Relaxed structures: P-3m1 Ta2C(0001) on P63mc GaN(0001)B

4 cells of Ta2C(0001) on 4 of GaN(0001)B, with [2-1-10] along [11-20]; the film is strained by +2.6% and +2.6% in the plane and −1.5% along its normal. The learned potential PET-MAD placed the film on the substrate, for up to three pairs of terminations. DFT then relaxed up to 6 Å on each side of the interface, with the rest of the substrate held and the rest of the film rigid, and the same atoms of each slab alone.

The interface (12 C, 36 Ga, 36 N and 24 Ta atoms), relaxed in r2SCAN+rVV10:
108
Lattice="6.3647 0 0 3.1824 5.512 0 0 0 50.4" pbc="T T F"
N 3.184 5.51 7.079
Ga 1.424 0.818 8.179
Ga 4.944 0.817 8.18
Ga 3.183 3.868 8.177
N 3.182 1.832 8.606
Ga 6.364 3.672 8.777
N 6.365 1.86 9.059
N 4.795 4.577 9.058
N 7.934 4.577 9.057
Ga 3.182 1.835 10.751
Ga 6.365 1.818 10.985
Ga 4.758 4.6 10.985
Ga 7.971 4.6 10.984
N 1.62 0.933 11.546
N 4.744 0.933 11.546
N 3.182 3.638 11.546
N 6.364 3.672 11.587
Ga 1.591 0.919 13.51
Ga 4.774 0.919 13.51
Ga 3.182 3.675 13.51
Ga 6.365 3.675 13.51
N 3.182 1.837 14.149
N 6.365 1.837 14.149
N 4.774 4.593 14.149
N 7.956 4.593 14.149
Ga 3.182 1.837 16.101
Ga 6.365 1.837 16.101
Ga 4.774 4.593 16.101
Ga 7.956 4.593 16.101
N 1.591 0.919 16.74
N 4.774 0.919 16.74
N 3.182 3.675 16.74
N 6.365 3.675 16.74
Ga 1.591 0.919 18.692
Ga 4.774 0.919 18.692
Ga 3.182 3.675 18.692
Ga 6.365 3.675 18.692
N 3.182 1.837 19.331
N 6.365 1.837 19.331
N 4.774 4.593 19.331
N 7.956 4.593 19.331
Ga 3.182 1.837 21.284
Ga 6.365 1.837 21.284
Ga 4.774 4.593 21.284
Ga 7.956 4.593 21.284
N 1.591 0.919 21.923
N 4.774 0.919 21.923
N 3.182 3.675 21.923
N 6.365 3.675 21.923
Ga 1.591 0.919 23.875
Ga 4.774 0.919 23.875
Ga 3.182 3.675 23.875
Ga 6.365 3.675 23.875
N 3.182 1.837 24.514
N 6.365 1.837 24.514
N 4.774 4.593 24.514
N 7.956 4.593 24.514
Ga 7.956 4.594 26.439
Ga 3.199 1.847 26.466
Ga 6.349 1.846 26.466
Ga 4.773 4.576 26.466
N 1.592 0.919 27.091
N 4.774 0.919 27.098
N 3.183 3.675 27.097
N 6.363 3.674 27.095
Ga 4.778 0.643 29.043
Ga 1.597 0.922 28.983
Ga 2.946 3.817 29.043
Ga 6.603 3.813 29.038
N 3.185 1.84 29.827
N 6.377 1.846 29.834
N 4.786 4.6 29.834
Ta 7.958 2.821 31.223
Ta 6.421 5.484 31.223
Ta 9.496 5.484 31.214
Ta 4.779 2.76 31.256
C 1.597 0.923 32.417
C 4.78 0.928 32.468
C 3.193 3.677 32.467
C 6.366 3.676 32.468
Ta 3.201 1.849 33.634
Ta 6.364 1.849 33.633
Ta 4.782 4.588 33.632
Ta 7.963 4.599 33.623
Ta 0.004 0.004 36.072
Ta 3.186 0.004 36.072
Ta 1.595 2.76 36.072
Ta 4.777 2.76 36.072
C 1.595 0.922 37.29
C 4.777 0.922 37.29
C 3.186 3.678 37.29
C 6.368 3.678 37.29
Ta 3.186 1.84 38.509
Ta 6.368 1.84 38.509
Ta 4.777 4.596 38.509
Ta 7.959 4.596 38.509
Ta 0.005 0.004 40.927
Ta 3.187 0.004 40.927
Ta 1.596 2.76 40.927
Ta 4.779 2.76 40.927
C 1.596 0.922 42.117
C 4.778 0.922 42.117
C 3.187 3.678 42.117
C 6.369 3.678 42.117
Ta 3.184 1.841 43.328
Ta 6.366 1.841 43.328
Ta 4.775 4.597 43.328
Ta 7.957 4.597 43.328

The strained slab of P-3m1 Ta2C(0001) alone (12 C and 24 Ta atoms), relaxed in r2SCAN+rVV10:
36
Lattice="6.3647 0 0 3.1824 5.512 0 0 0 25.6" pbc="T T F"
Ta 3.18 0.01 6.735
Ta 6.363 0.01 6.735
Ta 4.772 2.766 6.735
Ta 7.954 2.766 6.735
C 1.589 0.928 7.915
C 4.771 0.928 7.915
C 3.18 3.684 7.915
C 6.362 3.684 7.915
Ta 3.181 1.847 9.139
Ta 6.363 1.847 9.139
Ta 4.772 4.603 9.139
Ta 7.954 4.603 9.139
Ta 3.175 0.007 11.581
Ta 6.357 0.007 11.581
Ta 4.766 2.763 11.581
Ta 7.949 2.763 11.581
C 1.584 0.925 12.8
C 4.766 0.925 12.8
C 3.175 3.681 12.8
C 6.357 3.681 12.8
Ta 3.175 1.844 14.019
Ta 6.357 1.844 14.019
Ta 4.766 4.6 14.019
Ta 7.948 4.6 14.019
Ta 3.176 0.007 16.436
Ta 6.359 0.007 16.436
Ta 4.768 2.763 16.436
Ta 7.95 2.763 16.436
C 1.585 0.926 17.626
C 4.767 0.926 17.626
C 3.176 3.682 17.626
C 6.358 3.682 17.626
Ta 3.173 1.845 18.837
Ta 6.355 1.845 18.837
Ta 4.764 4.601 18.837
Ta 7.946 4.601 18.837

The interface (12 C, 36 Ga, 36 N and 24 Ta atoms), relaxed in r2SCAN+rVV10:
108
Lattice="6.3647 0 0 3.1824 5.512 0 0 0 50.4" pbc="T T F"
Ga 3.228 1.865 7.404
Ga 6.317 1.863 7.406
Ga 4.772 4.534 7.405
N 1.591 0.916 7.681
N 4.772 0.914 7.701
N 3.172 3.68 7.698
N 6.371 3.676 7.699
Ga 4.773 0.88 9.632
Ga 3.151 3.691 9.632
Ga 6.397 3.692 9.631
Ga 1.591 0.917 9.755
N 3.186 1.838 10.3
N 6.36 1.838 10.3
N 4.773 4.587 10.3
N 7.956 4.591 10.324
Ga 3.182 1.837 12.254
Ga 6.365 1.837 12.254
Ga 4.774 4.593 12.254
Ga 7.956 4.593 12.254
N 1.591 0.919 12.893
N 4.774 0.919 12.893
N 3.182 3.675 12.893
N 6.365 3.675 12.893
Ga 1.591 0.919 14.845
Ga 4.774 0.919 14.845
Ga 3.182 3.675 14.845
Ga 6.365 3.675 14.845
N 3.182 1.837 15.484
N 6.365 1.837 15.484
N 4.774 4.593 15.484
N 7.956 4.593 15.484
Ga 3.182 1.837 17.437
Ga 6.365 1.837 17.437
Ga 4.774 4.593 17.437
Ga 7.956 4.593 17.437
N 1.591 0.919 18.076
N 4.774 0.919 18.076
N 3.182 3.675 18.076
N 6.365 3.675 18.076
Ga 1.591 0.919 20.028
Ga 4.774 0.919 20.028
Ga 3.182 3.675 20.028
Ga 6.365 3.675 20.028
N 3.182 1.837 20.667
N 6.365 1.837 20.667
N 4.774 4.593 20.667
N 7.956 4.593 20.667
Ga 3.182 1.837 22.62
Ga 6.365 1.837 22.62
Ga 4.774 4.593 22.62
Ga 7.956 4.593 22.62
N 1.591 0.919 23.259
N 4.774 0.919 23.259
N 3.182 3.675 23.259
N 6.365 3.675 23.259
Ga 1.591 0.919 25.156
Ga 4.774 0.894 25.218
Ga 3.161 3.688 25.218
Ga 6.387 3.688 25.218
N 3.169 1.831 25.812
N 6.378 1.831 25.812
N 4.774 4.609 25.812
N 7.956 4.594 25.947
Ga 3.085 1.782 27.727
Ga 6.463 1.782 27.727
Ga 4.774 4.708 27.727
Ga 7.956 4.595 28.019
N 4.774 0.99 28.43
N 3.243 3.641 28.429
N 6.305 3.642 28.429
N 1.592 0.92 28.561
Ga 4.774 2.759 29.386
Ta 1.592 0.921 30.833
Ta 4.772 0.827 30.995
Ta 3.101 3.722 30.996
Ta 6.447 3.724 30.992
C 3.179 1.837 32.165
C 6.368 1.837 32.163
C 4.773 4.598 32.163
C 7.956 4.595 32.3
Ta 0.023 0.015 33.402
Ta 3.163 0.014 33.399
Ta 1.593 2.735 33.399
Ta 4.775 2.759 33.384
Ta 1.584 0.917 35.838
Ta 4.766 0.917 35.838
Ta 3.175 3.673 35.838
Ta 6.358 3.673 35.838
C 3.175 1.835 37.057
C 6.358 1.835 37.057
C 4.766 4.591 37.057
C 7.949 4.591 37.057
Ta 4.766 2.753 38.276
Ta 7.949 2.753 38.276
Ta 6.357 5.51 38.276
Ta 9.54 5.51 38.276
Ta 1.586 0.917 40.693
Ta 4.768 0.917 40.693
Ta 3.177 3.673 40.693
Ta 6.359 3.673 40.693
C 3.176 1.835 41.883
C 6.358 1.835 41.883
C 4.767 4.591 41.883
C 7.949 4.591 41.883
Ta 4.764 2.754 43.094
Ta 7.946 2.754 43.094
Ta 6.355 5.51 43.094
Ta 9.538 5.51 43.094
